Relaxed surfaces of NdN2Sr2Cl (P-3m1)

Miller indices refer to the conventional cell with roughly a = 3.8 Å, c = 10.0 Å. A slab's termination, or an adsorbate's site, needn't be the most stable one. Unless it was free, the lattice is the bulk crystal's, which may come from another functional.

A (01-12) slab (5 Cl, 10 N, 5 Nd and 10 Sr atoms), relaxed in r2SCAN+rVV10:
30
Lattice="3.7441 0 0 0 11.9333 0 0 0 26.9734" pbc="T T F"
Sr 1.872 6.671 7.707
Cl 0 4.104 7.795
N 0 8.238 8.133
Sr 1.872 1.627 8.208
Nd 1.872 10.137 8.252
N 0 11.835 8.37
Sr 0 8.31 10.57
Cl 1.872 5.904 10.676
N 1.872 10.065 10.664
Nd 0 0.004 10.791
N 1.872 1.78 10.833
Sr 0 3.509 10.947
Sr 1.872 10.168 13.25
N 0 11.879 13.445
Nd 1.872 1.762 13.487
N 0 3.579 13.528
Cl 0 7.729 13.487
Sr 1.872 5.289 13.723
Sr 0 0.015 16.026
N 1.872 1.744 16.14
Nd 0 3.52 16.182
N 1.872 5.392 16.31
Cl 1.872 9.553 16.297
Sr 0 7.147 16.404
N 0 3.623 18.603
Nd 1.872 5.32 18.721
Sr 1.872 1.897 18.766
N 0 7.22 18.84
Cl 0 11.353 19.178
Sr 1.872 8.786 19.267

A (01-13) slab (10 Cl, 20 N, 10 Nd and 20 Sr atoms), relaxed in r2SCAN+rVV10:
60
Lattice="7.4881 0 0 -1.872 13.9632 0 0 0 27.151" pbc="T T F"
Cl 0.006 3.174 7.629
Sr 1.826 1.016 8.46
Sr 5.669 1.019 8.46
N 1.879 13.377 8.949
N 5.62 13.367 8.975
Nd -0.011 11.676 9.19
Nd 3.724 11.682 9.189
Sr 0.014 8.203 9.269
Sr 3.757 8.215 9.28
N 1.885 9.84 9.44
N 5.637 9.834 9.433
Cl 1.902 5.82 9.919
Cl 5.6 5.82 9.92
Sr 0.002 3.49 10.681
Sr 3.745 3.506 10.782
N 1.881 1.758 10.977
N 5.607 1.758 10.976
Nd 3.743 0.016 11.301
Nd 5.615 13.956 11.331
N -0.01 12.108 11.567
N 3.742 12.109 11.566
Sr 1.867 10.378 11.823
Sr 5.612 10.371 11.818
Cl 0.002 8.045 12.308
Cl 3.742 8.048 12.319
Sr 1.863 5.761 13.059
Sr 5.628 5.761 13.059
N 0 4.044 13.247
N 3.745 4.042 13.24
Nd 1.872 2.259 13.575
Nd 5.616 2.259 13.575
N -0.001 0.476 13.911
N 3.744 0.474 13.904
Sr 0.009 12.72 14.092
Sr 3.732 12.72 14.092
Cl 1.87 10.436 14.843
Cl 5.618 10.433 14.832
Sr 0.005 8.102 15.328
Sr 3.748 8.11 15.333
N 1.882 6.372 15.584
N 5.618 6.372 15.585
Nd 3.745 4.525 15.82
Nd 0.001 4.501 15.85
N 1.863 2.76 16.174
N 5.625 2.759 16.175
Sr -0.001 1.012 16.369
Sr 3.743 1.028 16.47
Cl -0.03 12.661 17.232
Cl 3.761 12.661 17.231
N -0.013 8.641 17.711
N 3.723 8.647 17.718
Sr 1.858 10.277 17.882
Sr 5.603 10.266 17.871
Nd 1.883 6.805 17.961
Nd 5.636 6.799 17.962
N -0.007 5.104 18.202
N 3.74 5.114 18.176
Sr 1.918 3.501 18.691
Sr 5.563 3.498 18.691
Cl 3.739 1.343 19.522

A (0001) slab (4 Cl, 8 N, 4 Nd and 8 Sr atoms), relaxed in r2SCAN+rVV10:
24
Lattice="3.7441 0 0 0 6.4849 0 0 0 35.5549" pbc="T T F"
Cl 0 0.005 7.924
Sr 0 2.117 9.931
Sr 1.872 5.456 9.893
N 1.872 1.092 11.287
N 0 4.284 11.288
Nd 1.872 3.286 12.727
Nd 0 0.035 12.775
N 0 2.138 14.232
N 1.872 5.406 14.21
Sr 1.872 1.093 15.592
Sr 0 4.323 15.576
Cl 1.872 3.252 17.775
Cl 0 6.475 17.78
Sr 0 2.15 19.963
Sr 1.872 5.405 19.979
N 1.872 1.105 21.323
N 0 4.322 21.345
Nd 1.872 3.208 22.78
Nd 0 6.441 22.828
N 0 2.15 24.268
N 1.872 5.444 24.267
Sr 1.872 1.126 25.624
Sr 0 4.271 25.662
Cl 1.872 3.238 27.631

A (01-11) slab (10 Cl, 20 N, 10 Nd and 20 Sr atoms), relaxed in r2SCAN+rVV10:
60
Lattice="7.4881 0 0 -1.872 10.5292 0 0 0 30.9444" pbc="T T F"
Cl 0.101 4.992 7.485
Sr 1.909 7.314 8.039
Sr 5.783 7.307 8.03
N 3.862 8.603 8.863
N 0.104 8.672 8.888
Nd 5.556 10.442 9.502
Nd 1.812 10.464 9.509
N 1.896 1.513 10.038
N 5.644 1.513 10.039
Sr 0.019 3.24 10.111
Sr 3.757 3.21 10.344
Cl 5.617 5.648 10.638
Cl 1.911 5.655 10.657
Sr 3.739 8.05 11.241
Sr -0.004 8.063 11.264
N 1.855 9.727 11.792
N 5.6 9.73 11.789
Nd 1.851 1.017 12.41
Nd 5.626 1.014 12.409
N 3.745 2.702 12.888
N 0.001 2.679 12.969
Sr 1.867 4.331 13.491
Sr 5.624 4.33 13.488
Cl 0.002 6.732 13.936
Cl 3.747 6.733 13.935
Sr 1.872 9.183 14.303
Sr 5.612 9.176 14.311
N 1.869 0.252 14.948
N 5.619 0.254 14.951
Nd -0.001 1.998 15.459
Nd 3.745 1.996 15.486
N 1.875 3.742 15.997
N 5.613 3.74 15.993
Sr 0 5.34 16.641
Sr 3.748 5.347 16.634
Cl 1.87 7.791 17.009
Cl 5.613 7.79 17.009
Sr 0.005 10.192 17.453
Sr 3.736 10.193 17.457
N 3.743 1.315 17.975
N -0.001 1.292 18.056
Nd 1.893 2.977 18.534
Nd 5.606 2.98 18.536
N 0.017 4.797 19.152
N 3.76 4.793 19.156
Sr 1.876 6.46 19.68
Sr 5.621 6.474 19.704
Cl -0.039 8.869 20.287
Cl 3.743 8.875 20.307
Sr -0.013 0.784 20.601
Sr 3.725 0.754 20.834
N 1.848 2.481 20.906
N 5.589 2.481 20.906
Nd 0.06 4.06 21.435
Nd 3.804 4.081 21.443
N 1.768 5.852 22.057
N 5.498 5.92 22.081
Sr -0.037 7.209 22.905
Sr 3.577 7.216 22.915
Cl 1.771 9.531 23.459

A (01-12) slab (7 Cl, 14 N, 7 Nd and 14 Sr atoms), relaxed in r2SCAN+rVV10 with the first 18 atoms held:
42
Lattice="3.7441 0 0 0 11.9333 0 0 0 32.4172" pbc="T T F"
Sr 1.872 10.155 13.204
N 0 11.886 13.371
Nd 1.872 1.762 13.487
Cl 0 7.729 13.487
N 0 3.572 13.603
Sr 1.872 5.303 13.77
Sr 0 11.917 15.926
N 1.872 1.715 16.093
Nd 0 3.524 16.209
Cl 1.872 9.491 16.209
N 1.872 5.334 16.325
Sr 0 7.065 16.492
Sr 1.872 1.745 18.648
N 0 3.477 18.814
Nd 1.872 5.286 18.931
Cl 0 11.253 18.931
N 0 7.096 19.047
Sr 1.872 8.827 19.213
Sr 1.872 6.678 7.701
Cl 0 4.121 7.804
N 0 8.244 8.12
Sr 1.872 1.649 8.19
Nd 1.872 10.152 8.228
N 0 11.848 8.344
Sr 0 8.32 10.551
N 1.872 10.077 10.638
Cl 1.872 5.915 10.689
Nd 0 0.024 10.765
N 1.872 1.809 10.818
Sr 0 3.527 10.965
Sr 0 3.521 21.453
N 1.872 5.239 21.599
Cl 1.872 1.133 21.728
Nd 0 7.024 21.652
N 1.872 8.905 21.779
Sr 0 10.661 21.866
N 0 7.133 24.074
Sr 1.872 5.399 24.227
Nd 1.872 8.83 24.189
N 0 10.737 24.298
Cl 0 2.927 24.614
Sr 1.872 0.37 24.716
